Relaxed surfaces of MgPtSb (F-43m)

Miller indices refer to the conventional cell with roughly a = 6.3 Å. A slab's termination, or an adsorbate's site, needn't be the most stable one. Unless it was free, the lattice is the bulk crystal's, which may come from another functional.

A (111) slab (4 Mg, 4 Pt and 4 Sb atoms), relaxed in r2SCAN with the first 6 atoms held:
12
Lattice="4.4497 0 0 -2.2249 3.8536 0 0 0 27.0361" pbc="T T F"
Mg 2.225 1.285 10.793
Pt 0 0 11.701
Sb 0 2.569 12.61
Mg 0 0 14.426
Pt 0 2.569 15.335
Sb 2.225 1.285 16.243
Mg 0 2.569 7.423
Pt 2.225 1.285 8.169
Sb 0 0 8.905
Mg 0 2.569 18.049
Pt 2.225 1.285 18.944
Sb 0 0 19.711

A (110) slab (7 Mg, 7 Pt and 7 Sb atoms), relaxed in r2SCAN:
21
Lattice="4.4497 0 0 0 6.2928 0 0 0 27.6691" pbc="T T F"
Sb 0 0.022 7.062
Mg 0 3.041 7.284
Pt 2.225 1.468 7.359
Pt 0 4.749 9.339
Sb 2.225 3.164 9.39
Mg 2.225 6.265 9.454
Sb 0 0.038 11.617
Pt 2.225 1.611 11.622
Mg 0 3.185 11.605
Mg 2.225 0.031 13.835
Sb 2.225 3.182 13.835
Pt 0 4.76 13.835
Pt 2.225 1.611 16.047
Sb 0 0.038 16.052
Mg 0 3.185 16.064
Mg 2.225 6.265 18.215
Sb 2.225 3.164 18.279
Pt 0 4.749 18.331
Pt 2.225 1.468 20.31
Mg 0 3.041 20.385
Sb 0 0.022 20.607

A (331) slab (10 Mg, 10 Pt and 10 Sb atoms), relaxed in r2SCAN with the first 12 atoms held:
30
Lattice="4.4497 0 0 2.2249 9.6979 0 0 0 28.0349" pbc="T T F"
Mg 4.45 4.083 11.491
Pt 2.225 2.552 11.852
Sb 4.45 1.021 12.213
Mg 2.225 7.656 12.935
Pt 4.45 6.125 13.296
Sb 2.225 4.594 13.657
Mg 2.225 1.531 14.378
Pt 0 0 14.739
Sb 4.45 8.167 15.1
Mg 4.45 5.104 15.822
Pt 2.225 3.573 16.183
Sb 4.45 2.042 16.544
Mg 4.448 2.816 7.474
Pt 2.224 1.368 7.733
Sb 2.225 9.563 7.763
Mg 2.223 6.599 8.684
Pt 4.448 5.052 9.059
Sb 2.224 3.562 9.248
Mg 2.224 0.455 10.124
Pt 2.224 8.668 10.389
Sb 4.45 7.148 10.76
Mg 2.223 8.727 17.309
Pt 4.448 7.192 17.628
Sb 2.225 5.644 17.944
Mg 2.224 2.464 18.647
Pt 4.448 1.037 19.127
Sb 4.45 9.202 19.46
Mg 4.449 6.045 20.036
Pt 2.224 4.467 20.3
Sb 4.449 3.136 20.821

A (100) slab (10 Mg, 10 Pt and 10 Sb atoms), relaxed in r2SCAN:
30
Lattice="6.2928 0 0 0 6.2928 0 0 0 30.0521" pbc="T T F"
Pt 1.573 4.72 7.578
Sb 6.227 0.066 8.688
Sb 3.213 3.08 8.688
Mg 3.165 0.019 8.825
Mg 6.275 3.127 8.825
Pt 1.573 1.573 10.282
Pt 4.72 4.72 10.281
Mg 3.144 3.148 11.838
Mg 0.002 6.291 11.838
Sb 3.149 0.003 11.893
Sb 6.291 3.144 11.893
Pt 4.72 1.573 13.439
Pt 1.573 4.72 13.435
Sb 0 0 15.026
Mg 3.146 0 15.026
Mg 0.001 3.146 15.026
Sb 3.147 3.146 15.026
Pt 1.573 1.573 16.617
Pt 4.72 4.72 16.613
Mg 0.002 0.001 18.214
Mg 3.144 3.145 18.214
Sb 6.291 3.149 18.159
Sb 3.149 6.29 18.159
Pt 4.72 1.573 19.772
Pt 1.573 4.72 19.771
Mg 6.275 3.165 21.227
Mg 3.165 6.274 21.227
Sb 3.213 3.212 21.364
Sb 6.227 6.227 21.364
Pt 1.573 1.573 22.474
